Relaxed structures from a DFT study of TiCl4 adsorbed on AlN(10-10), with one OH on each top Al and one H on each top N

They can include metastable forms and reference structures, such as a clean host or a free molecule. Learned potentials proposed many of the starting structures, and made any amorphous part.

A slab (Al48Cl4H24N48O12Ti), relaxed in r2SCAN+rVV10 with the first 66 atoms held:
137
Lattice="10.556 0 0 -4.6852 8.7729 0 0 0 34" pbc="T T F"
H 3.759 1.331 5
H 6.495 2.793 5.001
H -1.322 4.256 5
H 1.415 5.717 5.001
H 4.154 7.18 5
H -3.665 8.642 5.001
O 1.744 0.235 5.521
O 4.482 1.697 5.521
O 7.219 3.159 5.521
O -0.599 4.622 5.521
O 2.139 6.083 5.521
O 4.877 7.546 5.521
H 8.129 1.276 6.295
H 0.311 2.738 6.295
H 3.049 4.2 6.295
H 5.787 5.662 6.295
H -2.032 7.125 6.295
H 0.706 8.587 6.295
Al 1.382 0.71 7.15
N 8.305 0.917 7.241
Al 4.12 2.172 7.15
N 0.487 2.38 7.241
Al 6.857 3.634 7.15
N 3.225 3.842 7.241
Al -0.961 5.096 7.15
N 5.963 5.304 7.241
Al 1.777 6.558 7.15
N -1.856 6.766 7.241
Al 4.515 8.021 7.15
N 0.882 8.228 7.241
Al 6.636 0.75 8.088
N 3.014 0.944 8.072
Al -1.182 2.212 8.088
N 5.751 2.406 8.072
Al 1.556 3.675 8.088
N 8.489 3.868 8.072
Al 4.293 5.137 8.088
N 0.671 5.33 8.072
Al -3.525 6.599 8.088
N 3.409 6.792 8.072
Al -0.787 8.061 8.088
N -4.409 8.254 8.072
N 6.924 0.212 9.869
Al 2.738 1.462 9.861
N -0.894 1.675 9.868
Al 5.475 2.924 9.861
N 1.844 3.137 9.868
Al -2.343 4.386 9.861
N 4.582 4.599 9.869
Al 0.395 5.848 9.861
N -3.237 6.061 9.869
Al 3.133 7.31 9.861
N -0.499 7.523 9.869
Al -4.685 8.772 9.861
Al 5.278 0.001 10.768
N 1.645 0.212 10.762
Al 8.015 1.463 10.768
N 4.383 1.675 10.762
Al 0.197 2.925 10.768
N 7.121 3.137 10.762
Al 2.935 4.387 10.768
N -0.697 4.599 10.762
Al 5.673 5.849 10.768
N 2.041 6.061 10.762
Al -2.145 7.311 10.768
N 4.778 7.523 10.762
Al 1.368 0.733 12.555
N 8.293 0.945 12.562
Al 4.106 2.193 12.552
N 0.474 2.406 12.562
Al 6.845 3.654 12.552
N 3.214 3.868 12.554
Al -0.973 5.116 12.552
N 5.952 5.33 12.555
Al 1.764 6.58 12.552
N -1.869 6.791 12.555
Al 4.5 8.043 12.555
N 0.869 8.253 12.554
N -2.065 3.866 13.449
Al -3.515 6.582 13.449
Al 6.643 0.728 13.458
N 3.015 0.944 13.454
Al -1.171 2.192 13.471
N 5.752 2.405 13.451
Al 1.571 3.657 13.458
Al 4.304 5.118 13.451
N 0.673 5.33 13.451
N 3.409 6.791 13.454
Al -0.777 8.042 13.451
N -4.41 8.257 13.459
Al -0.014 0.025 15.245
N 6.908 0.201 15.242
Al 2.731 1.486 15.237
Al 5.466 2.944 15.232
N 1.861 3.144 15.242
Al -2.349 4.398 15.229
N 4.59 4.605 15.235
Al 0.384 5.867 15.232
N -3.236 6.059 15.239
Al 3.117 7.329 15.237
N -0.509 7.519 15.235
N -0.896 1.677 15.272
N 1.662 0.192 16.078
N 4.403 1.649 16.084
N 7.132 3.113 16.064
N -0.683 4.576 16.064
Al 5.683 5.843 16.125
N 2.051 6.031 16.084
Al -2.147 7.3 16.126
N 4.786 7.498 16.078
Al 8.003 1.434 16.174
Al 0.227 2.919 16.174
Al 2.961 4.371 16.172
Al 0.591 8.743 16.172
H 1.477 0.494 17.045
H 4.229 2 17.033
H 7.023 3.42 17.038
H -0.878 4.838 17.038
H 1.856 6.372 17.032
H 4.639 7.819 17.046
O 8.024 0.798 17.775
O 0.743 2.544 17.775
O 3.519 3.997 17.776
O 6.026 5.373 17.796
O -1.948 6.754 17.797
O 0.595 8.07 17.776
H 5.266 4.906 18.199
H -1.138 7.125 18.202
H 2.888 3.708 18.442
H 1.189 8.435 18.439
H 8.304 1.294 18.548
H 0.176 2.586 18.548
Cl -2.12 3.97 19.04
Cl 6.232 8.09 19.133
Ti 7.315 6.065 19.375
Cl 5.851 5.193 20.797
Cl -1.704 6.798 20.799

A slab (Al48H24N48O12), relaxed in r2SCAN+rVV10 with the first 66 atoms held:
132
Lattice="10.556 0 0 -4.6852 8.7729 0 0 0 30" pbc="T T F"
H 3.759 1.331 5
H 6.495 2.793 5.001
H -1.322 4.256 5
H 1.415 5.717 5.001
H 4.154 7.18 5
H -3.665 8.642 5.001
O 1.744 0.235 5.521
O 4.482 1.697 5.521
O 7.219 3.159 5.521
O -0.599 4.622 5.521
O 2.139 6.083 5.521
O 4.877 7.546 5.521
H 8.129 1.276 6.295
H 0.311 2.738 6.295
H 3.049 4.2 6.295
H 5.787 5.662 6.295
H -2.032 7.125 6.295
H 0.706 8.587 6.295
Al 1.382 0.71 7.15
N 8.305 0.917 7.241
Al 4.12 2.172 7.15
N 0.487 2.38 7.241
Al 6.857 3.634 7.15
N 3.225 3.842 7.241
Al -0.961 5.096 7.15
N 5.963 5.304 7.241
Al 1.777 6.558 7.15
N -1.856 6.766 7.241
Al 4.515 8.021 7.15
N 0.882 8.228 7.241
Al 6.636 0.75 8.088
N 3.014 0.944 8.072
Al -1.182 2.212 8.088
N 5.751 2.406 8.072
Al 1.556 3.675 8.088
N 8.489 3.868 8.072
Al 4.293 5.137 8.088
N 0.671 5.33 8.072
Al -3.525 6.599 8.088
N 3.409 6.792 8.072
Al -0.787 8.061 8.088
N -4.409 8.254 8.072
N 6.924 0.212 9.869
Al 2.738 1.462 9.861
N -0.894 1.675 9.868
Al 5.475 2.924 9.861
N 1.844 3.137 9.868
Al -2.343 4.386 9.861
N 4.582 4.599 9.869
Al 0.395 5.848 9.861
N -3.237 6.061 9.869
Al 3.133 7.31 9.861
N -0.499 7.523 9.869
Al -4.685 8.772 9.861
Al 5.278 0.001 10.768
N 1.645 0.212 10.762
Al 8.015 1.463 10.768
N 4.383 1.675 10.762
Al 0.197 2.925 10.768
N 7.121 3.137 10.762
Al 2.935 4.387 10.768
N -0.697 4.599 10.762
Al 5.673 5.849 10.768
N 2.041 6.061 10.762
Al -2.145 7.311 10.768
N 4.778 7.523 10.762
Al 1.367 0.73 12.554
N 8.296 0.945 12.558
Al 4.106 2.194 12.552
N 0.472 2.404 12.558
Al 6.845 3.657 12.552
N 3.21 3.866 12.554
Al -0.975 5.118 12.552
N 5.953 5.333 12.56
Al 1.763 6.581 12.55
N -1.871 6.791 12.56
Al 4.504 8.042 12.554
N 0.871 8.255 12.553
N 5.753 2.404 13.448
N 0.673 5.327 13.448
N 3.409 6.793 13.448
Al 6.649 0.731 13.453
N 3.012 0.945 13.453
Al -1.171 2.192 13.463
Al 1.565 3.652 13.455
N -2.066 3.868 13.456
Al 4.302 5.118 13.451
Al -3.513 6.579 13.474
Al -0.776 8.045 13.451
N -4.407 8.255 13.463
Al 10.547 0.015 15.246
N 6.93 0.212 15.237
Al 2.728 1.479 15.235
Al 5.466 2.947 15.226
N 1.835 3.13 15.245
Al 8.199 4.408 15.236
N 4.572 4.595 15.228
Al 0.382 5.875 15.224
Al 3.124 7.327 15.228
N -0.493 7.532 15.227
N -0.891 1.676 15.259
N -3.237 6.064 15.273
N 1.66 0.191 16.102
N 4.401 1.649 16.073
N 7.136 3.111 16.079
N -0.687 4.584 16.08
N 2.052 6.032 16.073
N 4.791 7.491 16.084
Al 8.019 1.44 16.166
Al 0.202 2.921 16.167
Al 2.947 4.363 16.155
Al 5.675 5.812 16.184
Al -2.115 7.29 16.186
Al 0.607 8.751 16.154
H 4.232 2.001 17.022
H 6.929 3.485 17.016
H -0.897 4.986 17.005
H 1.86 6.383 17.019
H 4.589 7.823 17.033
H 1.494 0.506 17.063
O 8.161 0.84 17.793
O 0.502 2.451 17.823
O 3.293 3.875 17.787
O 5.91 5.225 17.785
O -1.732 6.771 17.785
O 0.832 8.201 17.786
H 5.146 4.831 18.223
H -0.978 7.202 18.206
H 2.581 3.452 18.276
H 1.565 8.601 18.27
H 8.838 1.186 18.377
H 0.127 2.932 18.561
